Relaxed structures: P4/mmm FePt(001) on F-43m ZnS(100)

4 cells of FePt(001) on 2 of ZnS(100), with [010] along [001]; the film is strained by −1.5% and −1.5% in the plane and +1.7% along its normal. The learned potential PET-MAD placed the film on the substrate, for up to three pairs of terminations. DFT then relaxed up to 6 Å on each side of the interface, with the rest of the substrate held and the rest of the film rigid, and the same atoms of each slab alone.

The interface (16 Fe, 16 Pt, 14 S and 14 Zn atoms), relaxed in r2SCAN+rVV10:
60
Lattice="3.7975 3.7975 0 -3.7975 3.7975 0 0 0 44.8" pbc="T T F"
Zn 1.893 1.901 6.912
S -0.215 1.901 7.112
S 0.205 5.699 7.108
Zn -0.002 0.001 8.499
Zn -0.002 3.801 8.498
S 1.896 3.783 9.849
S -1.901 3.815 9.851
Zn -1.898 1.899 11.189
Zn 1.899 1.901 11.21
S 0 1.899 12.532
S 0 5.696 12.532
Zn 0 0 13.875
Zn 0 3.797 13.875
S -1.899 3.798 15.218
S 1.899 3.797 15.218
Zn -1.899 1.899 16.56
Zn 1.899 1.899 16.56
S 0 1.899 17.903
S 0 5.696 17.903
Zn -3.795 3.796 19.254
Zn -0.003 3.799 19.253
S 1.897 3.624 20.582
S -1.9 3.976 20.586
Zn -1.883 1.9 21.407
Zn 1.889 3.482 23.021
Zn -1.911 4.089 23.041
S -0.124 1.9 23.113
S 0.116 5.7 23.109
Fe 1.904 5.661 24.831
Fe 0.021 3.787 24.852
Fe 0.008 7.572 24.855
Fe -1.85 5.696 25.009
Pt -1.873 3.771 26.731
Pt 1.924 3.787 26.746
Pt 0.014 1.88 26.798
Pt 0.039 5.677 26.82
Fe -1.873 1.881 28.68
Fe -3.774 3.778 28.666
Fe 0.026 3.781 28.666
Fe -1.872 5.68 28.661
Pt 0.025 1.881 30.551
Pt -1.874 3.78 30.551
Pt 1.923 3.78 30.551
Pt 0.025 5.679 30.551
Fe -1.874 1.882 32.437
Fe -3.773 3.78 32.437
Fe 0.025 3.78 32.437
Fe -1.874 5.679 32.437
Pt 0.025 1.881 34.323
Pt -1.874 3.78 34.323
Pt 1.923 3.78 34.323
Pt 0.025 5.679 34.323
Fe -1.874 1.882 36.209
Fe -3.773 3.78 36.209
Fe 0.025 3.78 36.209
Fe -1.874 5.679 36.209
Pt 0.025 1.881 38.095
Pt -1.874 3.78 38.095
Pt 1.923 3.78 38.095
Pt 0.025 5.679 38.095

The slab of F-43m ZnS(100) alone (14 S and 14 Zn atoms), relaxed in r2SCAN+rVV10:
28
Lattice="3.7975 3.7975 0 -3.7975 3.7975 0 0 0 30.24" pbc="T T F"
Zn 1.893 1.901 6.809
S -0.215 1.901 7.009
S 0.205 5.699 7.005
Zn -0.002 0.001 8.396
Zn -0.002 3.801 8.395
S -1.901 3.815 9.748
S 1.896 3.783 9.746
Zn -1.898 1.899 11.086
Zn 1.899 1.901 11.107
S 0 1.899 12.429
S 0 5.696 12.429
Zn 0 0 13.772
Zn 0 3.797 13.772
S -1.899 3.798 15.115
S 1.899 3.797 15.115
Zn -1.899 1.899 16.457
Zn 1.899 1.899 16.457
S 0 1.899 17.8
S 0 5.696 17.8
Zn 0.004 3.797 19.13
Zn -3.792 3.798 19.152
S -1.88 3.794 20.482
S 1.888 3.794 20.481
Zn -1.895 5.694 21.841
Zn 1.902 5.691 21.841
S 0.005 1.689 23.225
S 0.004 5.906 23.226
Zn -0.001 3.798 23.431

The strained slab of P4/mmm FePt(001) alone (16 Fe and 16 Pt atoms), relaxed in r2SCAN+rVV10:
32
Lattice="3.7975 3.7975 0 -3.7975 3.7975 0 0 0 26.88" pbc="T T F"
Fe -1.896 1.9 6.852
Fe -3.795 3.798 6.852
Fe 0.003 3.798 6.852
Fe -1.896 5.697 6.852
Pt 0.003 1.9 8.714
Pt -1.896 3.799 8.714
Pt 1.901 3.799 8.714
Pt 0.003 5.697 8.714
Fe -1.896 1.9 10.615
Fe -3.795 3.799 10.615
Fe 0.003 3.799 10.615
Fe -1.896 5.697 10.615
Pt 0.003 1.9 12.497
Pt -1.896 3.799 12.497
Pt 1.901 3.799 12.497
Pt 0.003 5.697 12.497
Fe -1.896 1.9 14.383
Fe -3.795 3.799 14.383
Fe 0.003 3.799 14.383
Fe -1.896 5.698 14.383
Pt 0.003 1.9 16.269
Pt -1.896 3.799 16.269
Pt 1.901 3.799 16.269
Pt 0.003 5.697 16.269
Fe -1.896 1.9 18.155
Fe -3.795 3.799 18.155
Fe 0.003 3.799 18.155
Fe -1.896 5.698 18.155
Pt 0.003 1.9 20.041
Pt -1.896 3.799 20.041
Pt 1.901 3.799 20.041
Pt 0.003 5.697 20.041

The interface (16 Fe, 16 Pt, 14 S and 14 Zn atoms), relaxed in r2SCAN+rVV10:
60
Lattice="3.7975 3.7975 0 -3.7975 3.7975 0 0 0 48" pbc="T T F"
S -0.004 1.899 7.435
Zn -0.004 0.452 9.044
Zn -0.002 3.349 9.043
S -1.901 3.801 10.306
S 1.893 3.801 10.308
Zn -1.876 5.699 11.66
Zn 1.87 5.699 11.662
S -0.003 1.899 12.988
S -0.003 5.697 13.017
Zn 0 0 14.343
Zn 0 3.797 14.343
S -1.899 3.798 15.686
S 1.899 3.797 15.686
Zn -1.899 1.899 17.029
Zn 1.899 1.899 17.029
S 0 1.899 18.371
S 0 5.696 18.371
Zn 0 0 19.714
Zn 0 3.797 19.714
S -1.899 3.813 21.028
S 1.898 3.781 21.083
Zn -1.899 1.945 22.359
Zn -1.899 5.645 22.436
S -0.045 1.869 23.746
S 0.045 5.665 23.747
Zn 0.514 3.718 25.088
Zn 3.283 3.718 25.088
S -1.899 4.463 26.114
Fe 1.898 2.871 27.226
Fe 0.02 0.806 27.496
Fe -1.899 2.545 27.452
Fe -0.02 4.603 27.496
Pt 0.018 2.691 29.303
Pt 1.898 4.585 29.311
Pt -0.019 6.488 29.303
Pt -1.899 4.59 29.398
Fe -0.02 0.791 31.222
Fe -1.899 2.679 31.197
Fe 1.898 2.699 31.221
Fe 0.02 4.588 31.222
Pt -0.001 2.689 33.102
Pt -1.899 4.587 33.102
Pt 1.898 4.587 33.102
Pt 0 6.486 33.102
Fe 0 0.79 34.989
Fe -1.899 2.689 34.989
Fe 1.898 2.689 34.989
Fe 0 4.587 34.989
Pt -0.001 2.689 36.874
Pt -1.899 4.587 36.874
Pt 1.898 4.587 36.874
Pt 0 6.486 36.874
Fe 0 0.79 38.76
Fe -1.899 2.689 38.76
Fe 1.898 2.689 38.76
Fe 0 4.587 38.76
Pt -0.001 2.689 40.646
Pt -1.899 4.587 40.646
Pt 1.898 4.587 40.646
Pt 0 6.486 40.646

The slab of F-43m ZnS(100) alone (14 S and 14 Zn atoms), relaxed in r2SCAN+rVV10:
28
Lattice="3.7975 3.7975 0 -3.7975 3.7975 0 0 0 33.6" pbc="T T F"
S -0.004 1.899 7.205
Zn -0.004 0.452 8.815
Zn -0.002 3.349 8.813
S -1.901 3.801 10.076
S 1.893 3.801 10.078
Zn -1.876 5.699 11.43
Zn 1.87 5.699 11.432
S -0.003 1.899 12.758
S -0.003 5.697 12.787
Zn 0 0 14.113
Zn 0 3.797 14.113
S -1.899 3.798 15.456
S 1.899 3.797 15.456
Zn -1.899 1.899 16.799
Zn 1.899 1.899 16.799
S 0 1.899 18.141
S 0 5.696 18.141
Zn 0 0 19.484
Zn 0 3.797 19.484
S -1.899 3.795 20.836
S 1.899 3.795 20.812
Zn 1.899 1.922 22.163
Zn 1.898 5.668 22.163
S -0.001 1.894 23.518
S 0 5.691 23.517
Zn -3.337 3.791 24.788
Zn -0.462 3.792 24.787
S -1.899 3.798 26.41
